Relaxed structures from a DFT study of the reaction N-H* + SiHCl3 → N-SiCl3* + H2 (first ligand exchange) on β-Si3N4(0001) with 6.0 NH2 and 6.0 NH per nm²

They can include metastable forms, forms that only their symmetry keeps from distorting, and reference structures, such as a clean host or a free molecule. Many lattices were held, and may come from another functional. Learned potentials proposed many of the starting structures, and made any amorphous part.

A slab (3 Cl, 46 H, 69 N and 46 Si atoms), relaxed in r2SCAN+rVV10 with the first 60 atoms held:
164
Lattice="13.1581 0 0 -6.5791 11.3953 0 0 0 27.5" pbc="T T F"
H 10.907 0.976 6
H 6.859 1.361 6
H 1.971 1.461 6
H 4.328 4.775 6
H 0.28 5.159 6
H 8.55 5.26 6
H -2.251 8.573 6
H 6.859 8.958 6
H 1.971 9.058 6
H 4.546 1.866 6.36
H -0.657 2.727 6.36
H 9.269 3.005 6.359
H -2.033 5.664 6.36
H 5.922 6.525 6.36
H 2.689 6.803 6.359
H 4.546 9.463 6.36
H -0.657 10.323 6.36
H -3.89 10.602 6.359
N 8.772 0 7.197
Si 10.487 0.212 7.197
Si 7.731 1.379 7.197
Si 1.52 2.207 7.197
N -0.203 2.392 7.197
N 4.609 2.426 7.197
N 8.752 2.779 7.197
N 2.193 3.798 7.197
Si 3.908 4.011 7.197
Si 1.152 5.177 7.197
Si 8.099 6.006 7.197
N -1.97 6.225 7.197
N 6.376 6.191 7.197
N 2.173 6.577 7.197
N -4.386 7.597 7.197
Si -2.672 7.809 7.197
Si 7.731 8.975 7.197
Si 1.52 9.804 7.197
N -0.203 9.989 7.197
N 4.609 10.023 7.197
N -4.406 10.375 7.197
N 4.386 0 8.649
N 10.985 1.02 8.649
N 1.97 1.372 8.649
N 6.783 1.406 8.649
Si 5.059 1.591 8.649
Si -1.152 2.42 8.649
Si 9.251 3.586 8.649
N -2.193 3.799 8.649
N 4.406 4.818 8.649
N 0.203 5.205 8.649
N 8.549 5.171 8.649
Si -1.52 5.389 8.649
Si 5.427 6.218 8.649
Si 2.672 7.384 8.649
N 4.386 7.597 8.649
N -2.173 8.617 8.649
N 1.97 8.969 8.649
N 6.782 9.003 8.649
Si 5.059 9.188 8.649
Si -1.152 10.017 8.649
Si -3.908 11.183 8.649
Si 10.492 0.203 10.102
Si 7.738 1.391 10.104
Si 1.505 2.209 10.101
N -0.22 2.393 10.093
N 4.621 2.415 10.095
N 8.76 2.791 10.095
N 2.192 3.8 10.127
Si 3.913 3.999 10.101
Si 1.157 5.188 10.1
Si 8.087 6.006 10.102
N -1.961 6.213 10.093
N 6.361 6.189 10.093
N 2.181 6.591 10.094
N -4.384 7.596 10.128
Si -2.665 7.797 10.101
Si 7.74 8.986 10.101
Si 1.505 9.803 10.1
N -0.219 9.986 10.096
N 4.612 10.01 10.094
N -4.399 10.39 10.093
N 2.191 11.391 10.135
Si 5.083 9.183 11.547
Si -1.176 10.012 11.55
N 4.382 0.007 11.643
N 10.98 1.01 11.552
N 1.954 1.382 11.552
N 6.798 1.417 11.56
Si 5.078 1.593 11.559
Si -1.164 2.411 11.556
Si 9.246 3.601 11.558
N -2.193 3.802 11.647
N 4.408 4.802 11.554
N 0.215 5.228 11.554
N 8.527 5.172 11.556
Si -1.507 5.39 11.558
Si 5.42 6.201 11.555
Si 2.679 7.389 11.55
N 4.391 7.595 11.644
N -2.168 8.603 11.555
N 1.948 8.962 11.567
N 6.798 9.01 11.552
Si -3.917 11.204 11.553
N -0.154 2.425 12.932
N 4.579 2.458 12.945
N 8.756 2.723 12.941
N 6.419 6.213 12.939
N -2.022 6.26 12.936
N -0.17 10.048 12.935
N 4.563 10.064 12.911
N -4.416 10.331 12.931
Si 10.487 0.238 13.025
Si 7.723 1.368 13.029
Si 1.54 2.21 13.019
Si 3.905 4.024 13.024
Si 1.139 5.15 13.017
Si 8.114 6.004 13.021
N 2.188 6.522 12.95
Si -2.695 7.83 13.018
Si 7.723 8.965 13.023
Si 1.52 9.84 12.988
N 2.199 3.801 13.166
N 8.763 7.595 13.169
N 2.199 11.391 13.181
H 4.163 1.827 13.632
H 9.507 2.684 13.631
H -0.492 3.098 13.622
H -2.442 5.626 13.619
H 2.99 6.381 13.577
H 6.06 6.874 13.628
H -3.671 10.296 13.628
H -0.488 10.774 13.584
H 4.493 9.46 13.723
H 1.634 7.842 14.083
N 10.927 1.128 14.424
N 6.737 1.26 14.438
N 2.11 1.389 14.424
N 4.314 4.952 14.416
N 0.131 5.081 14.409
N 8.682 5.18 14.425
N -2.279 8.749 14.415
N 6.74 8.917 14.433
H 11.902 1.362 14.546
H -0.549 5.822 14.523
N 1.727 8.807 14.478
H -1.323 9.039 14.544
H 1.793 0.443 14.584
H 6.076 2.001 14.625
H 8.372 4.231 14.578
H 5.282 5.168 14.603
H 6.219 9.732 14.721
H 4.032 8.19 14.796
H 0.867 8.974 15
H 7.116 8.451 15.248
H 10.509 0.797 15.285
H 7.231 0.973 15.274
H 2.079 1.935 15.275
H 3.803 4.751 15.265
H 0.638 4.936 15.273
H 8.655 5.718 15.281
H -2.711 8.463 15.284
Si 3.127 8.571 15.895
Cl 2.601 10.478 16.607
Cl 1.959 7.061 16.735
Cl 4.773 8.374 17.296

A slab (3 Cl, 46 H, 69 N and 46 Si atoms), relaxed in r2SCAN+rVV10 with the first 60 atoms held:
164
Lattice="13.1581 0 0 -6.5791 11.3953 0 0 0 27.5" pbc="T T F"
H 10.907 0.976 6
H 6.859 1.361 6
H 1.971 1.461 6
H 4.328 4.775 6
H 0.28 5.159 6
H 8.55 5.26 6
H -2.251 8.573 6
H 6.859 8.958 6
H 1.971 9.058 6
H 4.546 1.866 6.36
H -0.657 2.727 6.36
H 9.269 3.005 6.359
H -2.033 5.664 6.36
H 5.922 6.525 6.36
H 2.689 6.803 6.359
H 4.546 9.463 6.36
H -0.657 10.323 6.36
H -3.89 10.602 6.359
N 8.772 0 7.197
Si 10.487 0.212 7.197
Si 7.731 1.379 7.197
Si 1.52 2.207 7.197
N -0.203 2.392 7.197
N 4.609 2.426 7.197
N 8.752 2.779 7.197
N 2.193 3.798 7.197
Si 3.908 4.011 7.197
Si 1.152 5.177 7.197
Si 8.099 6.006 7.197
N -1.97 6.225 7.197
N 6.376 6.191 7.197
N 2.173 6.577 7.197
N -4.386 7.597 7.197
Si -2.672 7.809 7.197
Si 7.731 8.975 7.197
Si 1.52 9.804 7.197
N -0.203 9.989 7.197
N 4.609 10.023 7.197
N -4.406 10.375 7.197
N 4.386 0 8.649
N 10.985 1.02 8.649
N 1.97 1.372 8.649
N 6.783 1.406 8.649
Si 5.059 1.591 8.649
Si -1.152 2.42 8.649
Si 9.251 3.586 8.649
N -2.193 3.799 8.649
N 4.406 4.818 8.649
N 0.203 5.205 8.649
N 8.549 5.171 8.649
Si -1.52 5.389 8.649
Si 5.427 6.218 8.649
Si 2.672 7.384 8.649
N 4.386 7.597 8.649
N -2.173 8.617 8.649
N 1.97 8.969 8.649
N 6.782 9.003 8.649
Si 5.059 9.188 8.649
Si -1.152 10.017 8.649
Si -3.908 11.183 8.649
Si 10.494 0.201 10.104
Si 7.739 1.389 10.104
Si 1.503 2.207 10.101
N -0.22 2.398 10.095
N 4.623 2.42 10.095
N 8.761 2.79 10.093
N 2.189 3.8 10.125
Si 3.911 3.999 10.098
Si 1.153 5.182 10.1
Si 8.091 6.006 10.102
N -1.96 6.214 10.092
N 6.364 6.184 10.089
N 2.189 6.581 10.1
N -4.385 7.597 10.125
Si -2.666 7.8 10.102
Si 7.74 8.988 10.104
Si 1.501 9.807 10.103
N -0.22 9.988 10.092
N 4.614 10.006 10.098
N -4.402 10.394 10.094
N 2.194 11.39 10.129
N 4.389 4.819 11.55
Si 2.708 7.426 11.508
Si -1.176 10.017 11.548
N 4.378 0.011 11.636
N 10.991 0.999 11.556
N 1.954 1.388 11.554
N 6.799 1.416 11.556
Si 5.083 1.59 11.557
Si -1.167 2.407 11.558
Si 9.241 3.597 11.561
N -2.195 3.8 11.646
N 0.214 5.244 11.561
N 8.534 5.173 11.553
Si -1.521 5.392 11.559
Si 5.432 6.2 11.551
N 4.404 7.597 11.635
N -2.168 8.605 11.552
N 1.939 8.957 11.569
N 6.802 9.016 11.558
Si 5.092 9.194 11.561
Si -3.919 11.207 11.557
N -0.144 2.444 12.925
N 4.588 2.461 12.94
N 8.749 2.72 12.939
N 6.429 6.219 12.932
N -2.022 6.261 12.938
N 4.562 10.047 12.937
N -0.176 10.055 12.922
N -4.418 10.34 12.937
Si 10.482 0.227 13.032
Si 7.725 1.355 13.031
Si 1.546 2.216 13.021
Si 3.921 4.021 13.02
Si 1.105 5.112 13.027
Si 8.124 6.01 13.019
N 2.205 6.557 13
Si -2.687 7.84 13.023
Si 7.725 8.97 13.034
Si 1.51 9.815 13.03
N 2.207 3.818 13.151
N -4.387 7.601 13.16
N 2.2 11.381 13.158
H 3.066 6.3 13.536
H 4.205 1.834 13.648
H 9.501 2.678 13.631
H -2.461 5.632 13.615
H 6.087 6.907 13.607
H 1.797 7.327 13.619
H -3.672 10.308 13.634
H -0.503 10.758 13.589
H -0.529 3.03 13.664
H 4.413 9.429 13.734
N 6.744 1.249 14.439
N 10.908 1.157 14.413
N 2.112 1.415 14.431
N 4.308 4.986 14.373
N 0.158 5.167 14.44
N 8.697 5.184 14.417
N -2.285 8.752 14.423
N 6.757 8.874 14.445
H 5.258 5.274 14.549
H -0.571 5.868 14.484
N 1.669 8.827 14.454
H 1.798 0.47 14.603
H 11.896 1.304 14.569
H 8.391 4.235 14.577
H -1.336 9.045 14.597
H 6.115 2.003 14.673
H 6.127 9.605 14.744
H 3.886 8.055 14.908
H 0.747 8.905 14.881
H 3.759 4.94 15.221
H 10.487 0.793 15.262
H 7.192 0.863 15.261
H 2.099 1.966 15.279
H 0.68 5.136 15.309
H 8.696 5.721 15.274
H 7.189 8.443 15.251
H -2.748 8.479 15.279
Si 2.782 8.57 15.802
Cl 4.181 9.982 16.606
Cl 2.607 6.648 16.73
Cl 1.22 9.379 17.187

A slab (3 Cl, 46 H, 69 N and 46 Si atoms), relaxed in r2SCAN+rVV10 with the first 60 atoms held:
164
Lattice="13.1581 0 0 -6.5791 11.3953 0 0 0 27.5" pbc="T T F"
H 10.907 0.976 6
H 6.859 1.361 6
H 1.971 1.461 6
H 4.328 4.775 6
H 0.28 5.159 6
H 8.55 5.26 6
H -2.251 8.573 6
H 6.859 8.958 6
H 1.971 9.058 6
H 4.546 1.866 6.36
H -0.657 2.727 6.36
H 9.269 3.005 6.359
H -2.033 5.664 6.36
H 5.922 6.525 6.36
H 2.689 6.803 6.359
H 4.546 9.463 6.36
H -0.657 10.323 6.36
H -3.89 10.602 6.359
N 8.772 0 7.197
Si 10.487 0.212 7.197
Si 7.731 1.379 7.197
Si 1.52 2.207 7.197
N -0.203 2.392 7.197
N 4.609 2.426 7.197
N 8.752 2.779 7.197
N 2.193 3.798 7.197
Si 3.908 4.011 7.197
Si 1.152 5.177 7.197
Si 8.099 6.006 7.197
N -1.97 6.225 7.197
N 6.376 6.191 7.197
N 2.173 6.577 7.197
N -4.386 7.597 7.197
Si -2.672 7.809 7.197
Si 7.731 8.975 7.197
Si 1.52 9.804 7.197
N -0.203 9.989 7.197
N 4.609 10.023 7.197
N -4.406 10.375 7.197
N 4.386 0 8.649
N 10.985 1.02 8.649
N 1.97 1.372 8.649
N 6.783 1.406 8.649
Si 5.059 1.591 8.649
Si -1.152 2.42 8.649
Si 9.251 3.586 8.649
N -2.193 3.799 8.649
N 4.406 4.818 8.649
N 0.203 5.205 8.649
N 8.549 5.171 8.649
Si -1.52 5.389 8.649
Si 5.427 6.218 8.649
Si 2.672 7.384 8.649
N 4.386 7.597 8.649
N -2.173 8.617 8.649
N 1.97 8.969 8.649
N 6.782 9.003 8.649
Si 5.059 9.188 8.649
Si -1.152 10.017 8.649
Si -3.908 11.183 8.649
Si 10.493 0.201 10.103
Si 7.738 1.39 10.103
Si 1.505 2.207 10.102
N -0.22 2.391 10.094
N 4.619 2.414 10.094
N 8.761 2.791 10.093
N 2.192 3.799 10.131
Si 3.914 3.998 10.1
Si 1.158 5.187 10.1
Si 8.087 6.007 10.102
N -1.962 6.212 10.093
N 6.362 6.191 10.092
N 2.183 6.589 10.092
N -4.385 7.598 10.131
Si -2.664 7.798 10.102
Si 7.739 8.988 10.102
Si 1.503 9.802 10.101
N -0.22 9.988 10.095
N 4.616 10.009 10.095
N -4.399 10.39 10.094
N 2.192 11.392 10.136
Si 2.677 7.397 11.546
N 4.383 0.003 11.643
N 10.987 1.002 11.557
N 1.951 1.377 11.555
N 6.798 1.419 11.557
Si 5.078 1.587 11.556
Si -1.164 2.408 11.556
Si 9.246 3.601 11.555
N -2.193 3.799 11.645
N 4.411 4.803 11.552
N 0.215 5.227 11.554
N 8.532 5.174 11.554
Si -1.507 5.387 11.555
Si 5.422 6.205 11.554
N 4.391 7.598 11.647
N -2.167 8.601 11.556
N 1.945 8.965 11.561
N 6.796 9.018 11.556
Si 5.079 9.187 11.556
Si -1.168 10.009 11.555
Si -3.914 11.2 11.556
N -0.154 2.429 12.933
N 4.566 2.453 12.936
N 8.756 2.722 12.934
N 6.425 6.219 12.935
N -2.021 6.253 12.935
N 2.203 6.509 12.942
N -0.163 10.036 12.936
N 4.56 10.057 12.934
N -4.407 10.325 12.938
Si 10.476 0.237 13.028
Si 7.719 1.369 13.029
Si 1.539 2.21 13.019
Si 3.902 4.02 13.014
Si 1.141 5.153 13.016
Si 8.12 6.006 13.019
Si -2.682 7.827 13.022
Si 7.725 8.962 13.02
Si 1.524 9.822 13.009
N 2.197 3.8 13.173
N -4.387 7.598 13.179
N 2.191 11.393 13.207
H 3.016 6.352 13.55
H 4.156 1.82 13.624
H 9.511 2.679 13.621
H -0.493 3.105 13.619
H -2.438 5.62 13.62
H 6.086 6.899 13.617
H -3.649 10.279 13.621
H -0.505 10.717 13.617
H 4.248 9.424 13.665
H 1.894 7.842 14.064
N 10.917 1.159 14.413
N 6.715 1.308 14.423
N 2.104 1.383 14.424
N 4.33 4.947 14.405
N 0.139 5.101 14.416
N 8.682 5.175 14.422
N -2.244 8.731 14.424
N 1.967 8.836 14.372
N 6.722 8.892 14.427
H 11.897 1.376 14.534
H -0.532 5.85 14.526
H 1.796 0.431 14.565
H 6.056 2.056 14.581
H 8.374 4.222 14.562
H 5.306 5.159 14.559
H -1.268 8.951 14.572
H 6.101 9.669 14.609
H 10.501 0.838 15.278
H 7.158 0.999 15.277
H 2.052 1.921 15.279
H 3.859 4.699 15.266
H 0.647 4.949 15.278
H 8.633 5.71 15.28
H -2.685 8.43 15.283
H 7.209 8.617 15.27
Si 2.07 9.017 16.018
H 5.729 6.902 16.443
Cl 3.805 9.909 16.659
Cl 0.554 10.134 16.828
H 6.051 6.425 16.917
Cl 2.023 7.175 16.907

A slab (3 Cl, 46 H, 69 N and 46 Si atoms), relaxed in r2SCAN+rVV10 with the first 60 atoms held:
164
Lattice="13.1581 0 0 -6.5791 11.3953 0 0 0 27.5" pbc="T T F"
H 10.907 0.976 6
H 6.859 1.361 6
H 1.971 1.461 6
H 4.328 4.775 6
H 0.28 5.159 6
H 8.55 5.26 6
H -2.251 8.573 6
H 6.859 8.958 6
H 1.971 9.058 6
H 4.546 1.866 6.36
H -0.657 2.727 6.36
H 9.269 3.005 6.359
H -2.033 5.664 6.36
H 5.922 6.525 6.36
H 2.689 6.803 6.359
H 4.546 9.463 6.36
H -0.657 10.323 6.36
H -3.89 10.602 6.359
N 8.772 0 7.197
Si 10.487 0.212 7.197
Si 7.731 1.379 7.197
Si 1.52 2.207 7.197
N -0.203 2.392 7.197
N 4.609 2.426 7.197
N 8.752 2.779 7.197
N 2.193 3.798 7.197
Si 3.908 4.011 7.197
Si 1.152 5.177 7.197
Si 8.099 6.006 7.197
N -1.97 6.225 7.197
N 6.376 6.191 7.197
N 2.173 6.577 7.197
N -4.386 7.597 7.197
Si -2.672 7.809 7.197
Si 7.731 8.975 7.197
Si 1.52 9.804 7.197
N -0.203 9.989 7.197
N 4.609 10.023 7.197
N -4.406 10.375 7.197
N 4.386 0 8.649
N 10.985 1.02 8.649
N 1.97 1.372 8.649
N 6.783 1.406 8.649
Si 5.059 1.591 8.649
Si -1.152 2.42 8.649
Si 9.251 3.586 8.649
N -2.193 3.799 8.649
N 4.406 4.818 8.649
N 0.203 5.205 8.649
N 8.549 5.171 8.649
Si -1.52 5.389 8.649
Si 5.427 6.218 8.649
Si 2.672 7.384 8.649
N 4.386 7.597 8.649
N -2.173 8.617 8.649
N 1.97 8.969 8.649
N 6.782 9.003 8.649
Si 5.059 9.188 8.649
Si -1.152 10.017 8.649
Si -3.908 11.183 8.649
N 8.773 -0.001 10.132
Si 10.494 0.2 10.102
Si 7.739 1.39 10.101
Si 1.505 2.208 10.101
N -0.219 2.391 10.094
N 4.618 2.415 10.092
N 8.76 2.792 10.094
N 2.193 3.799 10.131
Si 3.914 3.999 10.101
Si 1.159 5.189 10.102
Si 8.085 6.007 10.102
N -1.962 6.211 10.094
N 6.36 6.191 10.096
N 2.182 6.591 10.096
N -4.386 7.597 10.131
Si -2.665 7.796 10.101
Si 7.738 8.987 10.101
Si 1.506 9.804 10.101
N -0.218 9.987 10.092
N 4.618 10.009 10.096
N -4.401 10.389 10.092
Si 5.077 1.584 11.549
Si -1.166 10.005 11.55
Si -3.91 11.201 11.55
N 4.386 0 11.634
N 10.991 1.002 11.556
N 1.95 1.376 11.554
N 6.796 1.421 11.554
Si -1.163 2.409 11.556
Si 9.247 3.601 11.556
N -2.193 3.798 11.646
N 4.412 4.8 11.557
N 0.215 5.218 11.555
N 8.532 5.174 11.555
Si -1.505 5.385 11.556
Si 5.418 6.206 11.558
Si 2.667 7.399 11.558
N -2.167 8.598 11.554
N 1.952 8.973 11.557
N 6.795 9.018 11.558
Si 5.076 9.185 11.559
N 4.387 7.597 11.659
N -0.158 2.422 12.938
N 4.556 2.44 12.929
N 8.755 2.725 12.937
N -2.017 6.249 12.937
N 6.426 6.217 12.938
N 2.172 6.52 12.938
N -0.164 10.027 12.93
N 4.561 10.052 12.939
N -4.391 10.322 12.93
Si 10.475 0.231 13.021
Si 7.722 1.365 13.019
Si 1.536 2.207 13.019
Si 3.897 4.013 13.012
Si 1.141 5.157 13.02
Si 8.122 6.006 13.02
Si -2.679 7.823 13.018
Si 7.735 8.964 13.013
Si 1.528 9.813 13.013
N 8.771 0 13.179
N 2.194 3.797 13.178
N -4.384 7.597 13.178
H 4.133 1.807 13.61
H 9.512 2.677 13.621
H -0.494 3.103 13.621
H -2.439 5.618 13.62
H 2.915 6.483 13.634
H 6.087 6.879 13.634
H 4.157 9.426 13.634
H -3.631 10.273 13.611
H -0.501 10.709 13.611
N 10.912 1.134 14.426
N 6.719 1.292 14.422
N 2.102 1.376 14.423
N 4.377 4.873 14.437
N 0.142 5.086 14.425
N 8.684 5.176 14.426
N -2.241 8.727 14.423
N 6.751 8.947 14.438
N 2.036 8.969 14.438
H 11.893 1.348 14.55
H 5.377 5.002 14.544
H -0.534 5.829 14.549
H 1.649 8.038 14.549
H 6.138 9.747 14.547
H 1.799 0.42 14.552
H 6.042 2.032 14.55
H 8.376 4.221 14.553
H -1.261 8.943 14.552
H 4.386 7.592 14.724
H 10.502 0.785 15.284
H 7.213 1.089 15.282
H 2.031 1.906 15.282
H 3.98 4.479 15.283
H 0.649 4.904 15.282
H 8.591 5.708 15.282
H -2.663 8.4 15.282
H 7.29 8.799 15.284
H 1.898 9.511 15.284
Si 4.392 7.58 16.173
Cl 5.997 6.548 16.918
Cl 2.705 6.702 16.933
Cl 4.483 9.476 16.943

A slab (3 Cl, 46 H, 69 N and 46 Si atoms), relaxed in r2SCAN+rVV10 with the first 60 atoms held:
164
Lattice="13.1581 0 0 -6.5791 11.3953 0 0 0 27.5" pbc="T T F"
H 10.907 0.976 6
H 6.859 1.361 6
H 1.971 1.461 6
H 4.328 4.775 6
H 0.28 5.159 6
H 8.55 5.26 6
H -2.251 8.573 6
H 6.859 8.958 6
H 1.971 9.058 6
H 4.546 1.866 6.36
H -0.657 2.727 6.36
H 9.269 3.005 6.359
H -2.033 5.664 6.36
H 5.922 6.525 6.36
H 2.689 6.803 6.359
H 4.546 9.463 6.36
H -0.657 10.323 6.36
H -3.89 10.602 6.359
N 8.772 0 7.197
Si 10.487 0.212 7.197
Si 7.731 1.379 7.197
Si 1.52 2.207 7.197
N -0.203 2.392 7.197
N 4.609 2.426 7.197
N 8.752 2.779 7.197
N 2.193 3.798 7.197
Si 3.908 4.011 7.197
Si 1.152 5.177 7.197
Si 8.099 6.006 7.197
N -1.97 6.225 7.197
N 6.376 6.191 7.197
N 2.173 6.577 7.197
N -4.386 7.597 7.197
Si -2.672 7.809 7.197
Si 7.731 8.975 7.197
Si 1.52 9.804 7.197
N -0.203 9.989 7.197
N 4.609 10.023 7.197
N -4.406 10.375 7.197
N 4.386 0 8.649
N 10.985 1.02 8.649
N 1.97 1.372 8.649
N 6.783 1.406 8.649
Si 5.059 1.591 8.649
Si -1.152 2.42 8.649
Si 9.251 3.586 8.649
N -2.193 3.799 8.649
N 4.406 4.818 8.649
N 0.203 5.205 8.649
N 8.549 5.171 8.649
Si -1.52 5.389 8.649
Si 5.427 6.218 8.649
Si 2.672 7.384 8.649
N 4.386 7.597 8.649
N -2.173 8.617 8.649
N 1.97 8.969 8.649
N 6.782 9.003 8.649
Si 5.059 9.188 8.649
Si -1.152 10.017 8.649
Si -3.908 11.183 8.649
Si 10.491 0.204 10.101
Si 7.738 1.391 10.104
Si 1.506 2.209 10.1
N -0.219 2.391 10.092
N 4.621 2.414 10.096
N 8.758 2.793 10.095
N 2.192 3.8 10.125
Si 3.913 3.998 10.102
Si 1.157 5.187 10.099
Si 8.086 6.006 10.103
N -1.963 6.213 10.092
N 6.361 6.19 10.095
N 2.179 6.591 10.093
N -4.384 7.596 10.128
Si -2.665 7.798 10.101
Si 7.74 8.985 10.102
Si 1.507 9.804 10.099
N -0.217 9.984 10.096
N 4.612 10.01 10.095
N -4.397 10.388 10.092
N 2.191 11.393 10.135
N 10.973 1.017 11.548
N 1.959 1.379 11.549
N 0.21 5.22 11.547
N 4.389 0.002 11.648
N 6.799 1.415 11.561
Si 5.079 1.59 11.559
Si -1.165 2.413 11.552
Si 9.243 3.602 11.559
N -2.196 3.802 11.646
N 4.407 4.801 11.556
N 8.525 5.174 11.558
Si -1.51 5.389 11.555
Si 5.418 6.201 11.556
Si 2.675 7.388 11.551
N 4.389 7.594 11.647
N -2.168 8.601 11.556
N 1.959 8.967 11.564
N 6.798 9.009 11.555
Si 5.081 9.183 11.55
Si -1.166 10.006 11.556
Si -3.911 11.201 11.552
N -0.152 2.422 12.926
N 4.577 2.455 12.943
N 8.753 2.726 12.942
N 6.416 6.212 12.942
N -2.024 6.258 12.935
N 2.167 6.52 12.941
N -0.15 10.03 12.939
N 4.565 10.074 12.911
N -4.411 10.332 12.93
Si 10.489 0.247 13.024
Si 7.723 1.37 13.029
Si 1.542 2.206 13.014
Si 3.903 4.023 13.025
Si 1.133 5.143 13.009
Si 8.111 6.005 13.024
Si -2.696 7.828 13.019
Si 7.726 8.969 13.025
Si 1.545 9.837 12.991
N 8.782 0.002 13.194
N 2.197 3.797 13.163
N 8.76 7.596 13.171
H 4.158 1.824 13.628
H 9.509 2.685 13.628
H -0.484 3.105 13.61
H -2.442 5.624 13.618
H 2.957 6.4 13.583
H 6.035 6.837 13.65
H -3.665 10.297 13.626
H -0.481 10.738 13.599
H 4.629 9.514 13.752
H 1.471 7.9 14.175
N 10.935 1.155 14.411
N 6.732 1.272 14.438
N 2.11 1.388 14.422
N 4.308 4.936 14.425
N 0.118 5.056 14.398
N 8.677 5.183 14.429
N -2.273 8.743 14.418
N 6.75 8.972 14.441
H 11.91 1.397 14.519
H -0.557 5.799 14.525
H 4.05 7.908 14.548
N 1.787 8.832 14.496
H 1.803 0.439 14.584
H 6.062 2.011 14.597
H 8.366 4.233 14.578
H 5.27 5.153 14.638
H -1.303 8.977 14.566
H 6.333 9.833 14.766
H 1.068 9.175 15.134
H 7.017 8.401 15.23
H 10.536 0.817 15.276
H 7.24 1.046 15.285
H 2.084 1.935 15.272
H 3.78 4.744 15.266
H 0.624 4.891 15.259
H 8.635 5.721 15.285
H -2.729 8.465 15.276
Si 3.314 8.262 15.766
Cl 3.263 10.173 16.593
Cl 1.938 6.969 16.654
Cl 4.979 7.58 17

A slab (3 Cl, 46 H, 69 N and 46 Si atoms), relaxed in r2SCAN+rVV10 with the first 60 atoms held:
164
Lattice="13.1581 0 0 -6.5791 11.3953 0 0 0 27.5" pbc="T T F"
H 10.907 0.976 6
H 6.859 1.361 6
H 1.971 1.461 6
H 4.328 4.775 6
H 0.28 5.159 6
H 8.55 5.26 6
H -2.251 8.573 6
H 6.859 8.958 6
H 1.971 9.058 6
H 4.546 1.866 6.36
H -0.657 2.727 6.36
H 9.269 3.005 6.359
H -2.033 5.664 6.36
H 5.922 6.525 6.36
H 2.689 6.803 6.359
H 4.546 9.463 6.36
H -0.657 10.323 6.36
H -3.89 10.602 6.359
N 8.772 0 7.197
Si 10.487 0.212 7.197
Si 7.731 1.379 7.197
Si 1.52 2.207 7.197
N -0.203 2.392 7.197
N 4.609 2.426 7.197
N 8.752 2.779 7.197
N 2.193 3.798 7.197
Si 3.908 4.011 7.197
Si 1.152 5.177 7.197
Si 8.099 6.006 7.197
N -1.97 6.225 7.197
N 6.376 6.191 7.197
N 2.173 6.577 7.197
N -4.386 7.597 7.197
Si -2.672 7.809 7.197
Si 7.731 8.975 7.197
Si 1.52 9.804 7.197
N -0.203 9.989 7.197
N 4.609 10.023 7.197
N -4.406 10.375 7.197
N 4.386 0 8.649
N 10.985 1.02 8.649
N 1.97 1.372 8.649
N 6.783 1.406 8.649
Si 5.059 1.591 8.649
Si -1.152 2.42 8.649
Si 9.251 3.586 8.649
N -2.193 3.799 8.649
N 4.406 4.818 8.649
N 0.203 5.205 8.649
N 8.549 5.171 8.649
Si -1.52 5.389 8.649
Si 5.427 6.218 8.649
Si 2.672 7.384 8.649
N 4.386 7.597 8.649
N -2.173 8.617 8.649
N 1.97 8.969 8.649
N 6.782 9.003 8.649
Si 5.059 9.188 8.649
Si -1.152 10.017 8.649
Si -3.908 11.183 8.649
N 8.77 -0.001 10.134
Si 10.492 0.205 10.104
Si 7.738 1.394 10.105
Si 1.505 2.207 10.102
N -0.221 2.387 10.095
N 4.622 2.413 10.096
N 8.762 2.79 10.092
N 2.191 3.798 10.125
Si 3.913 3.996 10.1
Si 1.157 5.186 10.101
Si 8.086 6.008 10.1
N -1.962 6.212 10.092
N 6.36 6.191 10.093
N 2.176 6.593 10.094
N -4.386 7.597 10.12
Si -2.666 7.796 10.099
Si 7.74 8.988 10.101
Si 1.506 9.808 10.093
N -0.217 9.984 10.099
N 4.611 10.008 10.102
N -4.397 10.391 10.093
N 8.528 5.171 11.548
Si 2.673 7.391 11.549
N 4.395 0.001 11.649
N 10.972 1.011 11.558
N 1.957 1.381 11.553
N 6.804 1.42 11.561
Si 5.084 1.59 11.561
Si -1.166 2.408 11.558
Si 9.25 3.603 11.552
N -2.191 3.801 11.642
N 4.4 4.805 11.55
N 0.214 5.224 11.554
Si -1.506 5.388 11.554
Si 5.417 6.2 11.553
N 4.388 7.593 11.649
N -2.17 8.596 11.552
N 1.961 8.976 11.559
N 6.799 9.01 11.556
Si 5.082 9.182 11.558
Si -1.17 9.998 11.557
Si -3.906 11.205 11.552
N -0.157 2.415 12.936
N 4.563 2.463 12.933
N 8.759 2.733 12.932
N 6.417 6.205 12.936
N -2.009 6.254 12.936
N 2.172 6.533 12.946
N 4.56 10.055 12.932
N -4.403 10.332 12.926
Si 10.488 0.238 13.036
Si 7.716 1.391 13.044
Si 1.539 2.211 13.02
Si 3.893 4.027 13.017
Si 1.132 5.161 13.021
Si 8.114 5.997 13.014
Si -2.689 7.819 13.017
Si 7.747 8.962 13.012
Si 1.524 9.865 12.966
N -0.16 9.988 12.951
N 8.766 7.583 13.14
N 8.773 0.011 13.199
N 2.187 3.806 13.17
H 4.166 1.83 13.629
H 9.49 2.723 13.642
H -0.504 3.077 13.631
H -2.419 5.621 13.624
H 2.962 6.398 13.587
H 6.05 6.848 13.635
H -3.65 10.285 13.616
H -0.53 10.611 13.668
H 4.762 9.574 13.804
H 2.986 8.577 14.259
N 10.931 1.105 14.448
N 2.112 1.39 14.423
N 6.746 1.36 14.437
N 4.308 4.952 14.412
N 0.144 5.106 14.43
N 8.676 5.182 14.424
H 1.5 7.981 14.351
N -2.318 8.726 14.42
N 2.02 8.869 14.446
N 6.81 8.936 14.447
H 1.823 0.434 14.574
H 11.908 1.317 14.592
H 6.043 2.058 14.615
H 8.347 4.245 14.609
H 5.282 5.147 14.595
H -0.536 5.841 14.567
H -1.371 8.938 14.698
H 6.376 9.768 14.819
H 6.99 0.807 15.245
H 7.136 8.356 15.206
H -2.876 8.511 15.235
H 10.488 0.788 15.302
H 2.088 1.926 15.28
H 3.814 4.714 15.262
H 0.638 4.904 15.29
H 8.707 5.737 15.268
Cl 4.276 8.912 16.244
Si 2.077 9.36 16.237
Cl -0.034 9.982 16.292
H 2.435 10.728 16.641
Cl 1.688 7.679 17.391
